Relaxed crystal structures

Cu3Mg2SbO6 (R-3c), relaxed in r2SCAN+rVV10:
{"group": "R-3c", "cell": {"a": 5.326, "c": 34.348}, "sites": [["Cu", "18e", 0.3472, 0, 0.25], ["Mg", "12c", 0, 0, 0.1671], ["Sb", "6b", 0, 0, 0], ["O", "36f", 0.0011, 0.321, 0.5299]]}

(NO2)SbF6 (Cmmm), relaxed in r2SCAN+rVV10:
{"group": "Cmmm", "cell": {"a": 6.795, "b": 6.857, "c": 5.547}, "sites": [["Sb", "2a", 0, 0, 0], ["N", "2c", 0.5, 0, 0.5], ["O", "4j", 0, 0.3375, 0.5], ["F", "4i", 0, 0.2748, 0], ["F", "8o", 0.1938, 0, 0.2462]]}

SbNOF6 (R3), relaxed in r2SCAN+rVV10:
{"group": "R3", "cell": {"a": 7.143, "c": 8.012}, "sites": [["Sb", "3a", 0, 0, 0], ["N", "3a", 0, 0, 0.4483], ["O", "3a", 0, 0, 0.581], ["F", "9b", 0.0638, 0.241, 0.137], ["F", "9b", -0.0613, -0.2386, -0.1388]]}

Cs2Sb2(O2)F10 (P2/m), relaxed in r2SCAN+rVV10:
{"group": "P2/m", "cell": {"a": 5.479, "b": 5.592, "c": 10.059, "beta": 111.79}, "sites": [["Cs", "1e", 0.5, 0.5, 0], ["Cs", "1f", 0, 0.5, 0.5], ["Sb", "2m", 0.1958, 0, 0.2458], ["O", "2m", 0.1427, 0, 0.04], ["F", "2m", 0.2322, 0, 0.4406], ["F", "4o", 0.4574, 0.2398, 0.2798], ["F", "4o", -0.0618, 0.2434, 0.217]]}

SbNOF6 (P1), relaxed in r2SCAN+rVV10:
{"group": "P1", "cell": {"a": 4.897, "b": 4.848, "c": 5.045, "alpha": 96.2, "beta": 94.84, "gamma": 99.13}, "sites": [["Sb", "1a", 0, 0, 0], ["N", "1a", 0.4229, 0.3452, 0.5389], ["O", "1a", 0.517, 0.5547, 0.5139], ["F", "1a", 0.2174, 0.3415, -0.0744], ["F", "1a", -0.0728, 0.2083, 0.3204], ["F", "1a", 0.3216, -0.0783, 0.1929], ["F", "1a", -0.2198, -0.3314, 0.0757], ["F", "1a", 0.0844, -0.194, -0.3201], ["F", "1a", -0.3151, 0.0914, -0.1945]]}

SbNOF6 (P-1), no spin, relaxed in r2SCAN+rVV10:
{"group": "P-1", "cell": {"a": 6.956, "b": 7.01, "c": 6.497, "alpha": 62.59, "beta": 65.07, "gamma": 62.36}, "sites": [["Sb", "1a", 0, 0, 0], ["Sb", "1h", 0.5, 0.5, 0.5], ["N", "2i", 0.3194, 0.1294, 0.2302], ["O", "2i", 0.2405, 0.2478, 0.3263], ["F", "2i", 0.0492, -0.012, 0.2736], ["F", "2i", 0.2794, 0.047, -0.1885], ["F", "2i", -0.1399, 0.3177, -0.0715], ["F", "2i", 0.4845, 0.3384, 0.8318], ["F", "2i", 0.8031, 0.4635, 0.4356], ["F", "2i", 0.411, 0.7784, 0.5522]]}

(O2)SbF6 (C2/m), relaxed in r2SCAN+rVV10:
{"group": "C2/m", "cell": {"a": 10.679, "b": 8.081, "c": 6.963, "beta": 114.64}, "sites": [["Sb", "4i", 0.2668, 0, 0.7892], ["O", "8j", 0.1444, 0.0702, 0.2728], ["F", "4i", 0.1272, 0, 0.8897], ["F", "8j", 0.3607, 0.1709, 0.9756], ["F", "4i", 0.3911, 0, 0.6625], ["F", "8j", 0.1593, 0.16, 0.5785]]}

WSbOF9 (P4/n), relaxed in r2SCAN+rVV10:
{"group": "P4/n", "origin": 2, "cell": {"a": 6.322, "c": 7.932}, "sites": [["Sb", "2c", 0.25, 0.25, 0.1133], ["W", "2c", 0.25, 0.25, 0.5938], ["O", "2c", 0.25, 0.25, 0.3752], ["F", "2c", 0.25, 0.25, 0.8651], ["F", "8g", 0.5298, 0.3413, 0.1223], ["F", "8g", 0.5244, 0.3353, 0.6289]]}

SbNOF6 (P-1), relaxed in r2SCAN+rVV10:
{"group": "P-1", "cell": {"a": 6.956, "b": 7.01, "c": 6.497, "alpha": 62.59, "beta": 65.08, "gamma": 62.36}, "sites": [["Sb", "1a", 0, 0, 0], ["Sb", "1h", 0.5, 0.5, 0.5], ["N", "2i", 0.3194, 0.1293, 0.2302], ["O", "2i", 0.2406, 0.2478, 0.3263], ["F", "2i", 0.0493, -0.012, 0.2735], ["F", "2i", 0.2794, 0.047, -0.1886], ["F", "2i", -0.1399, 0.3177, -0.0716], ["F", "2i", 0.4845, 0.3384, 0.8318], ["F", "2i", 0.8031, 0.4635, 0.4357], ["F", "2i", 0.411, 0.7784, 0.5522]]}

SbNOF8 (P1), no spin, relaxed in r2SCAN+rVV10:
{"group": "P1", "cell": {"a": 5.923, "b": 5.165, "c": 5.008, "alpha": 94.78, "beta": 81.44, "gamma": 100.54}, "sites": [["Sb", "1a", 0, 0, 0], ["N", "1a", 0.5197, 0.4787, 0.5159], ["O", "1a", 0.6351, 0.5245, 0.6793], ["F", "1a", 0.3823, 0.6285, 0.4524], ["F", "1a", 0.4997, 0.2644, 0.354], ["F", "1a", 0.2077, 0.2883, -0.1643], ["F", "1a", -0.0257, 0.2104, 0.3259], ["F", "1a", 0.2575, -0.1252, 0.0902], ["F", "1a", -0.2046, -0.2899, 0.1661], ["F", "1a", 0.0258, -0.2025, -0.3321], ["F", "1a", -0.2593, 0.114, -0.0998]]}

SbNOF8 (P1), no spin, relaxed in r2SCAN+rVV10:
{"group": "P1", "cell": {"a": 4.905, "b": 5.021, "c": 5.796, "alpha": 79.65, "beta": 86.89, "gamma": 82.57}, "sites": [["Sb", "1a", 0, 0, 0], ["N", "1a", 0.3955, 0.4932, 0.4932], ["O", "1a", 0.5419, 0.3489, 0.4034], ["F", "1a", 0.127, 0.5265, 0.4853], ["F", "1a", 0.1472, 0.0695, 0.2757], ["F", "1a", 0.2206, 0.6575, 0.0387], ["F", "1a", 0.298, 0.1502, 0.8177], ["F", "1a", 0.4671, 0.6668, 0.615], ["F", "1a", 0.717, 0.8405, 0.1908], ["F", "1a", 0.7891, 0.3458, 0.9543], ["F", "1a", 0.8599, 0.9304, 0.7221]]}

SbNOF8 (P1), relaxed in r2SCAN:
{"group": "P1", "cell": {"a": 5.048, "b": 5.174, "c": 5.864, "alpha": 79.33, "beta": 85.92, "gamma": 84.35}, "sites": [["Sb", "1a", 0, 0, 0], ["N", "1a", 0.3965, 0.4948, 0.4924], ["O", "1a", 0.5281, 0.3588, 0.3944], ["F", "1a", 0.1373, 0.54, 0.4863], ["F", "1a", 0.1466, 0.0753, 0.2664], ["F", "1a", 0.214, 0.6745, 0.0365], ["F", "1a", 0.2867, 0.1557, 0.8086], ["F", "1a", 0.4793, 0.6474, 0.6225], ["F", "1a", 0.7258, 0.837, 0.1972], ["F", "1a", 0.7962, 0.3294, 0.957], ["F", "1a", 0.8594, 0.9236, 0.7322]]}

SbNF10 (P4/n), relaxed in r2SCAN+rVV10:
{"group": "P4/n", "origin": 2, "cell": {"a": 7.015, "c": 6.42}, "sites": [["N", "2a", 0.25, 0.75, 0], ["Sb", "2c", 0.25, 0.25, 0.3589], ["F", "2c", 0.25, 0.25, 0.0619], ["F", "2c", 0.25, 0.25, 0.6517], ["F", "8g", 0.4981, 0.3562, 0.3458], ["F", "8g", 0.8058, 0.3934, 0.1167]]}

SbNOF6 (I213), relaxed in r2SCAN+rVV10:
{"group": "I2_13", "cell": {"a": 9.884}, "sites": [["Sb", "8a", 0.0011, 0.0011, 0.0011], ["N", "8a", 0.217, 0.217, 0.217], ["O", "8a", 0.2793, 0.2793, 0.2793], ["F", "24c", 0.0585, 0.389, 0.1473], ["F", "24c", 0.0611, 0.1055, 0.6454]]}

SbNOF6 (P-1), relaxed in r2SCAN+rVV10:
{"group": "P-1", "cell": {"a": 4.95, "b": 5.17, "c": 9.732, "alpha": 79.73, "beta": 86.37, "gamma": 86.44}, "sites": [["Sb", "1a", 0, 0, 0], ["Sb", "1b", 0, 0, 0.5], ["N", "2i", 0.4857, 0.4753, 0.2155], ["O", "2i", 0.5935, 0.5274, 0.2976], ["F", "2i", 0.3091, 0.2046, -0.0243], ["F", "2i", 0.1298, -0.2038, 0.1672], ["F", "2i", -0.1765, 0.2425, 0.1044], ["F", "2i", 0.2001, -0.3034, 0.4594], ["F", "2i", 0.1645, 0.2117, 0.34], ["F", "2i", -0.2824, -0.0559, 0.3884]]}
